Relaxed surfaces of MnGa2Se4 (I-4)

Miller indices refer to the conventional cell with roughly a = 5.7 Å, c = 10.8 Å. A slab's termination, or an adsorbate's site, needn't be the most stable one. Unless it was free, the lattice is the bulk crystal's, which may come from another functional.

A (100) slab with CO added as an adsorbate (1 C, 12 Ga, 6 Mn, 1 O and 24 Se atoms, net moment 4 μB), relaxed in r2SCAN+rVV10 with the first 24 atoms held:
44
Lattice="11.3086 0 0 5.6543 10.7865 0 0 0 22.9664" pbc="T T F"
Se 7.25 9.532 5.763
Se 12.904 9.532 5.763
Se 4.22 6.699 5.957
Se 9.875 6.699 5.957
Ga 8.462 8.176 7.186
Ga 14.117 8.176 7.186
Mn 5.954 10.394 7.583
Mn 11.609 10.394 7.583
Ga 5.327 5.849 7.768
Ga 10.981 5.849 7.768
Se 4.292 3.877 8.634
Se 9.946 3.877 8.634
Se 1.518 1.474 8.797
Se 7.173 1.474 8.797
Se 7.118 6.828 8.865
Se 12.772 6.828 8.865
Se 9.829 9.315 8.917
Se 15.483 9.315 8.917
Ga 2.826 0.028 10.232
Ga 8.48 0.028 10.232
Ga 5.652 2.662 10.234
Ga 11.306 2.662 10.234
Mn 2.825 5.194 10.232
Mn 8.479 5.194 10.232
Se 4.263 6.807 11.53
Se 7.018 9.393 11.544
Se 9.794 6.861 11.607
Se 12.812 9.324 11.571
Se 9.873 1.377 11.685
Se 4.125 1.479 11.674
Se 7.046 3.839 11.831
Se 12.645 3.921 11.829
Ga 5.998 5.799 12.7
Ga 11.631 5.916 12.674
Mn 10.947 10.346 12.85
Mn 16.709 10.5 12.916
Ga 14.255 8.15 13.185
Ga 8.401 8.221 13.27
C 0.74 0.796 13.829
O 1.393 1.524 14.447
Se 7.07 6.669 14.516
Se 12.81 6.754 14.462
Se 15.622 9.487 14.597
Se 9.694 9.492 14.695

A (100) slab (12 Ga, 6 Mn and 24 Se atoms), relaxed in r2SCAN+rVV10 with the first 24 atoms held:
42
Lattice="11.3086 0 0 5.6543 10.7865 0 0 0 22.9664" pbc="T T F"
Se 7.25 9.532 5.763
Se 12.904 9.532 5.763
Se 4.22 6.699 5.957
Se 9.875 6.699 5.957
Ga 8.462 8.176 7.186
Ga 14.117 8.176 7.186
Mn 5.954 10.394 7.583
Mn 11.609 10.394 7.583
Ga 5.327 5.849 7.768
Ga 10.981 5.849 7.768
Se 4.292 3.877 8.634
Se 9.946 3.877 8.634
Se 1.518 1.474 8.797
Se 7.173 1.474 8.797
Se 7.118 6.828 8.865
Se 12.772 6.828 8.865
Se 9.829 9.315 8.917
Se 15.483 9.315 8.917
Ga 2.826 0.028 10.232
Ga 8.48 0.028 10.232
Ga 5.652 2.662 10.234
Ga 11.306 2.662 10.234
Mn 2.825 5.194 10.232
Mn 8.479 5.194 10.232
Se 7.122 9.309 11.53
Se 4.192 6.821 11.602
Se 9.84 6.84 11.595
Se 12.798 9.303 11.551
Se 4.139 1.462 11.674
Se 9.79 1.471 11.672
Se 7.02 3.872 11.835
Se 12.669 3.881 11.83
Ga 5.983 5.839 12.695
Ga 11.622 5.849 12.696
Mn 10.999 10.36 12.871
Mn 16.651 10.375 12.874
Ga 8.484 8.176 13.271
Ga 14.158 8.158 13.284
Se 7.092 6.683 14.507
Se 12.722 6.705 14.507
Se 9.689 9.533 14.697
Se 15.37 9.513 14.708

A (100) slab (12 Ga, 6 Mn and 24 Se atoms), relaxed in HSE06+D4 with the first 24 atoms held:
42
Lattice="11.3086 0 0 5.6543 10.7865 0 0 0 22.9664" pbc="T T F"
Se 7.25 9.532 5.763
Se 12.904 9.532 5.763
Se 4.22 6.699 5.957
Se 9.875 6.699 5.957
Ga 8.462 8.176 7.186
Ga 14.117 8.176 7.186
Mn 5.954 10.394 7.583
Mn 11.609 10.394 7.583
Ga 5.327 5.849 7.768
Ga 10.981 5.849 7.768
Se 4.292 3.877 8.634
Se 9.946 3.877 8.634
Se 1.518 1.474 8.797
Se 7.173 1.474 8.797
Se 7.118 6.828 8.865
Se 12.772 6.828 8.865
Se 9.829 9.315 8.917
Se 15.483 9.315 8.917
Ga 2.826 0.028 10.232
Ga 8.48 0.028 10.232
Ga 5.652 2.662 10.234
Ga 11.306 2.662 10.234
Mn 2.825 5.194 10.232
Mn 8.479 5.194 10.232
Se 4.206 6.869 11.544
Se 9.861 6.869 11.544
Se 7.126 9.294 11.493
Se 12.78 9.294 11.493
Se 4.121 1.482 11.663
Se 9.775 1.482 11.663
Se 6.998 3.873 11.837
Se 12.652 3.873 11.837
Ga 5.967 5.864 12.659
Ga 11.622 5.864 12.659
Mn 11.026 10.395 12.865
Mn 16.68 10.395 12.865
Ga 8.5 8.176 13.227
Ga 14.154 8.176 13.227
Se 7.087 6.707 14.464
Se 12.742 6.707 14.464
Se 9.692 9.527 14.669
Se 15.347 9.527 14.669

A (100) slab with CO added as an adsorbate (1 C, 12 Ga, 6 Mn, 1 O and 24 Se atoms, net moment 4 μB), relaxed in HSE06+D4 with the first 24 atoms held:
44
Lattice="11.3086 0 0 5.6543 10.7865 0 0 0 22.9664" pbc="T T F"
Se 7.25 9.532 5.763
Se 12.904 9.532 5.763
Se 4.22 6.699 5.957
Se 9.875 6.699 5.957
Ga 8.462 8.176 7.186
Ga 14.117 8.176 7.186
Mn 5.954 10.394 7.583
Mn 11.609 10.394 7.583
Ga 5.327 5.849 7.768
Ga 10.981 5.849 7.768
Se 4.292 3.877 8.634
Se 9.946 3.877 8.634
Se 1.518 1.474 8.797
Se 7.173 1.474 8.797
Se 7.118 6.828 8.865
Se 12.772 6.828 8.865
Se 9.829 9.315 8.917
Se 15.483 9.315 8.917
Ga 2.826 0.028 10.232
Ga 8.48 0.028 10.232
Ga 5.652 2.662 10.234
Ga 11.306 2.662 10.234
Mn 2.825 5.194 10.232
Mn 8.479 5.194 10.232
Se 4.263 6.852 11.496
Se 9.82 6.898 11.549
Se 12.798 9.3 11.513
Se 7.041 9.369 11.504
Se 9.851 1.394 11.668
Se 4.118 1.486 11.664
Se 7.024 3.844 11.836
Se 12.632 3.909 11.833
Ga 11.611 5.915 12.64
Ga 5.984 5.827 12.662
Mn 10.984 10.366 12.848
Mn 16.69 10.455 12.884
Ga 8.416 8.217 13.222
Ga 14.225 8.154 13.157
C 0.722 0.754 13.857
Se 12.797 6.736 14.427
O 1.345 1.465 14.494
Se 7.086 6.672 14.471
Se 15.538 9.495 14.586
Se 9.69 9.485 14.671
